Relaxed structures: P4/mmm BaNb4O6(001) on R-3m Bi(01-15)

6 cells of BaNb4O6(001) on 3 of Bi(01-15), with [010] along [12-3-1]; the film is strained by +3.8% and −4.5% in the plane and +0.5% along its normal. The learned potential PET-MAD placed the film on the substrate, for up to three pairs of terminations. DFT then relaxed up to 6 Å on each side of the interface, with the rest of the substrate held and the rest of the film rigid, and the same atoms of each slab alone.

The interface (12 Ba, 36 Bi, 48 Nb and 72 O atoms), relaxed in r2SCAN+rVV10:
168
Lattice="2.2618 7.6662 0 -13.5711 0 0 0 0 40.96" pbc="T T F"
Bi -9.055 3.532 6.596
Bi -4.532 3.532 6.596
Bi -0.008 3.532 6.596
Bi -11.318 1.682 7.432
Bi -6.794 1.682 7.432
Bi -2.27 1.682 7.432
Bi -11.319 6.756 8.539
Bi -6.795 6.756 8.539
Bi -2.272 6.756 8.539
Bi -9.058 4.879 9.311
Bi -4.534 4.879 9.311
Bi -0.01 4.879 9.311
Bi -11.316 2.368 10.492
Bi -6.792 2.368 10.492
Bi -2.269 2.368 10.492
Bi -9.054 0.45 11.259
Bi -4.53 0.45 11.259
Bi -0.006 0.45 11.259
Bi -4.499 5.762 12.748
Bi 0.035 5.725 12.786
Bi -9.066 5.764 12.881
Bi -11.323 3.837 13.64
Bi -2.265 3.904 13.616
Bi -6.771 3.917 13.669
Bi -9.021 1.272 14.54
Bi -4.451 1.312 14.494
Bi -0.025 1.338 14.487
Bi -4.466 7.171 15.445
Bi 0.02 7.162 15.488
Bi -9.111 7.241 15.563
Bi -6.731 4.742 16.651
Bi -11.406 4.579 16.828
Bi -2.238 4.711 16.815
Bi -4.485 2.721 17.146
Bi -0.105 2.551 17.241
Bi -8.993 2.778 17.164
O -7.397 4.854 19.946
Nb -2.584 5.49 19.927
O -4.74 6.136 19.946
O -11.518 6.196 19.916
O -2.105 7.436 19.904
Nb -13.356 0.481 19.953
O -8.509 1.015 19.952
O -1.743 1.068 19.961
Nb -3.943 1.726 19.975
O -12.604 2.336 19.986
O -5.931 2.333 19.996
Nb -8.018 2.95 20.008
O -10.032 3.612 20.003
O -3.232 3.597 19.957
Nb -12.05 4.267 19.966
O -0.567 4.868 19.953
Nb -6.793 6.755 19.965
O -8.856 7.426 19.955
Nb -8.876 7.432 21.94
Nb -8.528 1.015 22.011
Nb -1.697 1.042 22.008
Nb -12.667 2.311 22.031
Nb -5.851 2.309 22.039
Nb -10.022 3.603 22.041
Nb -3.241 3.614 22.013
Nb -7.382 4.909 22.014
Nb -0.605 4.888 22
Nb -11.523 6.186 21.99
Nb -4.762 6.155 21.97
Nb -2.113 7.424 21.993
O -6.445 0.4 22.073
O -10.59 1.685 22.084
O -1.165 2.969 22.077
O -5.318 4.237 22.08
O -9.463 5.523 22.074
O -0.036 6.802 22.059
Nb -13.218 0.405 24.071
O -8.513 1.043 24.149
Nb -3.805 1.684 24.064
Nb -7.958 2.964 24.069
O -3.231 3.602 24.147
Nb -12.106 4.248 24.07
O -7.381 4.881 24.148
O -0.593 4.884 24.149
Nb -2.681 5.523 24.068
O -11.531 6.16 24.13
O -4.739 6.155 24.146
Nb -6.829 6.799 24.074
O -8.897 7.434 24.147
O -2.103 7.432 24.132
O -1.739 1.048 24.152
O -12.661 2.325 24.163
O -5.882 2.323 24.167
O -10.024 3.607 24.172
O -13.232 0.409 26.149
Ba -6.448 0.411 26.149
Ba -10.594 1.688 26.149
O -3.808 1.687 26.149
O -7.954 2.964 26.149
Ba -1.17 2.966 26.149
O -12.101 4.242 26.149
Ba -5.317 4.244 26.149
Ba -9.463 5.522 26.149
O -2.677 5.52 26.149
O -6.824 6.798 26.149
Ba -0.039 6.799 26.149
O -8.523 1.05 28.144
O -12.669 2.328 28.144
O -3.245 3.605 28.144
O -7.392 4.883 28.144
O -11.538 6.161 28.144
O -2.114 7.438 28.144
Nb -13.233 0.411 28.239
O -1.736 1.05 28.162
Nb -3.809 1.689 28.239
O -5.882 2.328 28.162
Nb -7.956 2.966 28.239
O -10.029 3.606 28.162
Nb -12.102 4.244 28.239
O -0.605 4.883 28.162
Nb -2.678 5.522 28.239
O -4.752 6.161 28.162
Nb -6.825 6.799 28.239
O -8.898 7.439 28.162
O -6.446 0.408 30.287
Nb -1.739 1.049 30.26
Nb -8.519 1.05 30.264
O -10.593 1.686 30.287
Nb -12.666 2.328 30.264
Nb -5.886 2.326 30.26
O -1.169 2.964 30.287
Nb -10.033 3.604 30.26
Nb -3.242 3.606 30.264
O -5.315 4.241 30.287
Nb -7.388 4.884 30.264
Nb -0.609 4.882 30.26
O -9.462 5.519 30.287
Nb -11.535 6.161 30.264
Nb -4.755 6.159 30.26
O -0.038 6.797 30.287
Nb -8.902 7.437 30.26
Nb -2.111 7.439 30.264
Nb -13.232 0.41 32.311
Nb -3.808 1.688 32.311
Nb -7.955 2.965 32.311
Nb -12.102 4.243 32.311
Nb -2.677 5.521 32.311
Nb -6.824 6.798 32.311
O -8.526 1.049 32.401
O -1.735 1.049 32.393
O -12.672 2.326 32.401
O -5.882 2.326 32.393
O -10.028 3.604 32.393
O -3.248 3.604 32.401
O -7.395 4.882 32.401
O -0.604 4.882 32.393
O -11.541 6.16 32.401
O -4.751 6.159 32.393
O -8.897 7.437 32.393
O -2.117 7.437 32.401
Ba -6.447 0.413 34.258
Ba -10.594 1.691 34.258
Ba -1.169 2.968 34.258
Ba -5.316 4.246 34.258
Ba -9.463 5.524 34.258
Ba -0.039 6.802 34.258
O -13.229 0.405 34.359
O -3.805 1.682 34.359
O -7.951 2.96 34.359
O -12.098 4.238 34.359
O -2.674 5.515 34.359
O -6.821 6.793 34.359

The strained slab of P4/mmm BaNb4O6(001) alone (12 Ba, 48 Nb and 72 O atoms), relaxed in r2SCAN+rVV10:
132
Lattice="2.2618 7.6662 0 -13.5711 0 0 0 0 28" pbc="T T F"
O -8.536 1.048 6.801
O -1.75 1.047 6.843
O -12.681 2.326 6.801
O -5.895 2.329 6.843
O -10.044 3.604 6.843
O -3.258 3.604 6.801
O -7.404 4.881 6.801
O -0.618 4.883 6.843
O -11.552 6.16 6.801
O -4.766 6.16 6.843
O -8.911 7.44 6.843
O -2.126 7.436 6.801
Nb -13.23 0.405 6.923
Nb -3.804 1.682 6.923
Nb -7.952 2.96 6.923
Nb -12.101 4.238 6.923
Nb -2.675 5.515 6.923
Nb -6.824 6.794 6.923
Nb -8.53 1.047 8.879
Nb -1.75 1.049 8.876
Nb -12.677 2.325 8.879
Nb -5.897 2.327 8.875
Nb -10.043 3.604 8.875
Nb -3.253 3.602 8.879
Nb -7.399 4.88 8.879
Nb -0.618 4.882 8.876
Nb -11.546 6.157 8.879
Nb -4.765 6.16 8.874
Nb -8.912 7.437 8.876
Nb -2.122 7.435 8.879
O -6.456 0.408 8.956
O -10.603 1.686 8.955
O -1.179 2.964 8.956
O -5.325 4.242 8.955
O -9.472 5.519 8.956
O -0.048 6.797 8.956
Nb -13.24 0.407 10.945
Nb -3.816 1.685 10.945
Nb -7.963 2.963 10.945
Nb -12.109 4.241 10.945
Nb -2.686 5.519 10.945
Nb -6.832 6.796 10.945
O -8.531 1.047 11.013
O -1.744 1.047 11.032
O -12.678 2.325 11.013
O -5.891 2.325 11.032
O -10.037 3.602 11.032
O -3.254 3.603 11.013
O -7.4 4.88 11.013
O -0.613 4.88 11.032
O -11.547 6.158 11.013
O -4.759 6.158 11.032
O -8.907 7.436 11.032
O -2.123 7.436 11.013
O -13.24 0.406 13.017
Ba -6.455 0.408 13.017
Ba -10.602 1.686 13.017
O -3.815 1.684 13.017
O -7.962 2.962 13.017
Ba -1.177 2.964 13.017
O -12.109 4.24 13.017
Ba -5.324 4.241 13.017
Ba -9.471 5.519 13.017
O -2.684 5.517 13.017
O -6.831 6.795 13.017
Ba -0.047 6.797 13.017
O -8.53 1.047 15.012
O -1.743 1.048 15.03
O -12.677 2.325 15.012
O -5.89 2.325 15.03
O -10.037 3.603 15.03
O -3.252 3.603 15.012
O -7.399 4.88 15.012
O -0.612 4.881 15.03
O -11.546 6.158 15.012
O -4.759 6.158 15.03
O -8.906 7.436 15.03
O -2.121 7.436 15.012
Nb -13.241 0.408 15.107
Nb -3.817 1.686 15.107
Nb -7.963 2.964 15.107
Nb -12.11 4.242 15.107
Nb -2.686 5.519 15.107
Nb -6.832 6.797 15.107
Nb -8.527 1.048 17.132
Nb -1.747 1.046 17.128
Nb -12.673 2.326 17.132
Nb -5.894 2.324 17.128
Nb -10.04 3.601 17.128
Nb -3.249 3.603 17.132
Nb -7.396 4.881 17.132
Nb -0.616 4.879 17.128
Nb -11.543 6.159 17.132
Nb -4.763 6.157 17.128
Nb -8.909 7.435 17.128
Nb -2.118 7.436 17.132
O -6.454 0.406 17.155
O -10.6 1.683 17.155
O -1.176 2.961 17.155
O -5.323 4.239 17.155
O -9.469 5.517 17.155
O -0.045 6.794 17.155
Nb -13.24 0.407 19.179
Nb -3.816 1.685 19.179
Nb -7.962 2.963 19.179
Nb -12.109 4.241 19.179
Nb -2.685 5.518 19.179
Nb -6.831 6.796 19.179
O -8.533 1.046 19.269
O -1.742 1.046 19.261
O -12.68 2.324 19.269
O -5.889 2.324 19.261
O -10.036 3.601 19.261
O -3.256 3.602 19.269
O -7.402 4.879 19.269
O -0.612 4.879 19.261
O -11.549 6.157 19.269
O -4.758 6.157 19.261
O -8.905 7.435 19.261
O -2.125 7.435 19.269
Ba -6.455 0.41 21.126
Ba -10.601 1.688 21.126
Ba -1.177 2.966 21.126
Ba -5.324 4.244 21.126
Ba -9.47 5.521 21.126
Ba -0.046 6.799 21.126
O -13.237 0.402 21.227
O -3.812 1.68 21.227
O -7.959 2.958 21.227
O -12.106 4.235 21.227
O -2.681 5.513 21.227
O -6.828 6.791 21.227

The interface (12 Ba, 36 Bi, 48 Nb and 72 O atoms), relaxed in r2SCAN+rVV10:
168
Lattice="2.2618 7.6662 0 -13.5711 0 0 0 0 43.2" pbc="T T F"
Bi -9.055 3.532 7.565
Bi -4.532 3.532 7.565
Bi -0.008 3.532 7.565
Bi -11.318 1.682 8.401
Bi -6.794 1.682 8.401
Bi -2.27 1.682 8.401
Bi -11.319 6.756 9.508
Bi -6.795 6.756 9.508
Bi -2.272 6.756 9.508
Bi -9.058 4.879 10.28
Bi -4.534 4.879 10.28
Bi -0.01 4.879 10.28
Bi -11.316 2.368 11.46
Bi -6.792 2.368 11.46
Bi -2.269 2.368 11.46
Bi -9.054 0.45 12.228
Bi -4.53 0.45 12.228
Bi -0.006 0.45 12.228
Bi -9.055 5.788 13.731
Bi -4.543 5.804 13.746
Bi -0.016 5.808 13.749
Bi -11.348 3.907 14.513
Bi -6.816 3.897 14.52
Bi -2.299 3.886 14.47
Bi -9.048 1.383 15.506
Bi -4.535 1.399 15.517
Bi 0.014 1.398 15.492
Bi -9.077 7.247 16.449
Bi -4.549 7.252 16.468
Bi -0.026 7.284 16.471
Bi -2.237 4.692 17.533
Bi -6.795 4.707 17.615
Bi -11.337 4.764 17.579
Bi 0.004 2.723 18.216
Bi -9.105 2.793 18.17
Bi -4.523 2.764 18.218
Ba -10.25 7.331 21.125
O -9.987 0.924 21.247
Ba -3.066 0.933 21.185
Ba -7.175 2.252 21.195
Ba -11.368 3.533 21.202
Ba -1.994 4.798 21.215
Ba -6.117 6.082 21.158
O 0.613 6.137 21.248
O -3.543 7.388 21.243
O -0.577 2.232 21.268
O -4.672 3.605 21.272
O -8.822 4.869 21.258
O -7.84 0.345 23.174
O -1.046 0.334 23.211
Nb -9.916 0.974 23.212
O -11.993 1.612 23.175
O -5.184 1.621 23.195
Nb -0.487 2.251 23.235
O -9.337 2.889 23.184
O -2.567 2.894 23.188
Nb -4.63 3.543 23.247
O -6.71 4.179 23.182
O 0.088 4.169 23.189
Nb -8.776 4.814 23.228
O -10.854 5.458 23.178
O -4.053 5.457 23.207
Nb 0.651 6.089 23.224
O -8.203 6.723 23.213
O -1.431 6.734 23.178
Nb -3.505 7.374 23.222
Nb -7.829 0.339 25.316
Nb -1.049 0.336 25.326
O -3.123 0.979 25.308
Nb -11.975 1.614 25.318
Nb -5.198 1.614 25.322
O -7.271 2.257 25.304
Nb -9.344 2.892 25.319
Nb -2.551 2.894 25.321
O -11.417 3.533 25.301
Nb -6.696 4.172 25.321
Nb 0.083 4.175 25.321
O -1.991 4.813 25.305
Nb -10.845 5.448 25.319
Nb -4.063 5.457 25.325
O -6.139 6.091 25.308
Nb -8.21 6.732 25.326
Nb -1.42 6.728 25.316
O -10.286 7.366 25.309
O -7.835 0.34 27.424
O -1.05 0.34 27.444
Nb -9.908 0.979 27.35
O -11.981 1.617 27.424
O -5.197 1.618 27.444
Nb -0.483 2.257 27.35
O -9.344 2.896 27.444
O -2.557 2.895 27.424
Nb -4.63 3.535 27.35
O -6.704 4.173 27.424
O 0.081 4.174 27.444
Nb -8.777 4.812 27.35
O -10.851 5.451 27.424
O -4.066 5.451 27.444
Nb 0.647 6.09 27.35
O -8.213 6.729 27.444
O -1.426 6.728 27.424
Nb -3.499 7.368 27.35
O -9.907 0.978 29.439
Ba -3.122 0.98 29.439
Ba -7.269 2.257 29.439
O -0.483 2.256 29.439
Ba -11.416 3.535 29.439
O -4.629 3.533 29.439
O -8.776 4.811 29.439
Ba -1.991 4.813 29.439
Ba -6.138 6.091 29.439
O 0.648 6.089 29.439
Ba -10.285 7.368 29.439
O -3.498 7.366 29.439
O -7.836 0.339 31.427
O -1.05 0.341 31.428
O -11.983 1.617 31.427
O -5.197 1.619 31.428
O -9.344 2.896 31.428
O -2.558 2.895 31.427
O -6.705 4.172 31.427
O 0.081 4.174 31.428
O -10.852 5.45 31.427
O -4.066 5.452 31.428
O -8.213 6.729 31.428
O -1.427 6.728 31.427
Nb -9.906 0.979 31.497
Nb -0.482 2.257 31.497
Nb -4.628 3.534 31.497
Nb -8.775 4.812 31.497
Nb 0.649 6.09 31.497
Nb -3.497 7.367 31.497
O -3.118 0.977 33.481
O -7.265 2.255 33.481
O -11.412 3.533 33.481
O -1.987 4.81 33.481
O -6.134 6.088 33.481
O -10.281 7.366 33.481
Nb -7.834 0.339 33.592
Nb -1.049 0.338 33.574
Nb -11.981 1.617 33.592
Nb -5.195 1.616 33.574
Nb -9.342 2.893 33.574
Nb -2.557 2.895 33.592
Nb -6.704 4.172 33.592
Nb 0.082 4.171 33.574
Nb -10.85 5.45 33.592
Nb -4.064 5.449 33.574
Nb -8.211 6.727 33.574
Nb -1.426 6.728 33.592
Nb -9.898 0.982 35.528
Nb -0.473 2.26 35.528
Nb -4.62 3.537 35.528
Nb -8.767 4.815 35.528
Nb 0.658 6.093 35.528
Nb -3.489 7.37 35.528
O -7.839 0.344 35.619
O -11.986 1.622 35.619
O -2.561 2.899 35.619
O -6.708 4.177 35.619
O -10.855 5.455 35.619
O -1.43 6.732 35.619
O -1.056 0.346 35.68
O -5.203 1.623 35.68
O -9.349 2.901 35.68
O 0.075 4.179 35.68
O -4.072 5.456 35.68
O -8.218 6.734 35.68

The strained slab of P4/mmm BaNb4O6(001) alone (12 Ba, 48 Nb and 72 O atoms), relaxed in r2SCAN+rVV10:
132
Lattice="2.2618 7.6662 0 -13.5711 0 0 0 0 28" pbc="T T F"
O -9.917 0.982 6.764
O -0.491 2.259 6.763
O -4.64 3.537 6.764
O -8.784 4.814 6.765
O 0.638 6.093 6.764
O -3.507 7.37 6.764
Ba -3.13 0.981 6.894
Ba -7.277 2.259 6.894
Ba -11.423 3.536 6.894
Ba -1.999 4.815 6.894
Ba -6.146 6.092 6.894
Ba -10.293 7.37 6.894
O -7.842 0.343 8.733
O -1.057 0.342 8.741
O -11.989 1.62 8.733
O -5.203 1.62 8.741
O -9.351 2.898 8.741
O -2.565 2.898 8.732
O -6.712 4.176 8.733
O 0.074 4.176 8.741
O -10.858 5.453 8.732
O -4.072 5.453 8.741
O -8.22 6.731 8.741
O -1.434 6.731 8.732
Nb -9.916 0.981 8.808
Nb -0.492 2.259 8.808
Nb -4.638 3.537 8.808
Nb -8.785 4.815 8.808
Nb 0.639 6.092 8.808
Nb -3.507 7.37 8.808
O -3.131 0.981 10.85
O -7.277 2.259 10.85
O -11.425 3.537 10.849
O -2 4.814 10.849
O -6.147 6.092 10.85
O -10.294 7.37 10.85
Nb -7.844 0.343 10.876
Nb -1.057 0.343 10.872
Nb -11.993 1.621 10.875
Nb -5.204 1.621 10.872
Nb -9.351 2.898 10.872
Nb -2.566 2.898 10.875
Nb -6.711 4.176 10.876
Nb 0.073 4.176 10.872
Nb -10.865 5.455 10.875
Nb -4.073 5.454 10.872
Nb -8.22 6.733 10.872
Nb -1.431 6.73 10.875
Nb -9.916 0.982 12.897
Nb -0.492 2.26 12.897
Nb -4.638 3.537 12.897
Nb -8.785 4.815 12.897
Nb 0.639 6.093 12.897
Nb -3.507 7.37 12.897
O -7.843 0.342 12.971
O -1.059 0.343 12.991
O -11.99 1.62 12.971
O -5.205 1.621 12.991
O -9.352 2.898 12.991
O -2.565 2.898 12.971
O -6.712 4.175 12.971
O 0.072 4.176 12.991
O -10.859 5.453 12.971
O -4.074 5.454 12.991
O -8.221 6.732 12.991
O -1.435 6.731 12.971
O -9.915 0.981 14.986
Ba -3.131 0.982 14.986
Ba -7.277 2.26 14.986
O -0.491 2.258 14.986
Ba -11.424 3.538 14.986
O -4.638 3.536 14.986
O -8.784 4.814 14.986
Ba -2 4.815 14.986
Ba -6.147 6.093 14.986
O 0.64 6.091 14.986
Ba -10.293 7.371 14.986
O -3.507 7.369 14.986
O -7.844 0.342 16.974
O -1.059 0.343 16.974
Nb -9.914 0.981 17.044
O -11.991 1.62 16.974
O -5.205 1.621 16.974
Nb -0.49 2.259 17.044
O -9.352 2.899 16.974
O -2.567 2.897 16.974
Nb -4.637 3.537 17.044
O -6.713 4.175 16.974
O 0.072 4.176 16.974
Nb -8.784 4.815 17.044
O -10.86 5.453 16.974
O -4.074 5.454 16.974
Nb 0.641 6.092 17.044
O -8.221 6.732 16.974
O -1.436 6.73 16.974
Nb -3.506 7.37 17.044
O -3.127 0.98 19.028
O -7.274 2.257 19.028
O -11.42 3.535 19.028
O -1.996 4.813 19.028
O -6.142 6.091 19.028
O -10.289 7.368 19.028
Nb -7.843 0.342 19.139
Nb -1.057 0.341 19.121
Nb -11.989 1.619 19.139
Nb -5.204 1.618 19.121
Nb -9.35 2.896 19.121
Nb -2.565 2.897 19.139
Nb -6.712 4.175 19.139
Nb 0.074 4.174 19.121
Nb -10.859 5.453 19.139
Nb -4.073 5.451 19.121
Nb -8.219 6.729 19.121
Nb -1.434 6.73 19.139
Nb -9.906 0.985 21.075
Nb -0.482 2.262 21.075
Nb -4.628 3.54 21.075
Nb -8.775 4.818 21.075
Nb 0.649 6.095 21.075
Nb -3.497 7.373 21.075
O -7.847 0.347 21.166
O -1.064 0.348 21.227
O -11.994 1.624 21.166
O -5.211 1.626 21.227
O -9.358 2.904 21.227
O -2.57 2.902 21.166
O -6.716 4.18 21.166
O 0.067 4.181 21.227
O -10.863 5.457 21.166
O -4.08 5.459 21.227
O -8.227 6.737 21.227
O -1.439 6.735 21.166
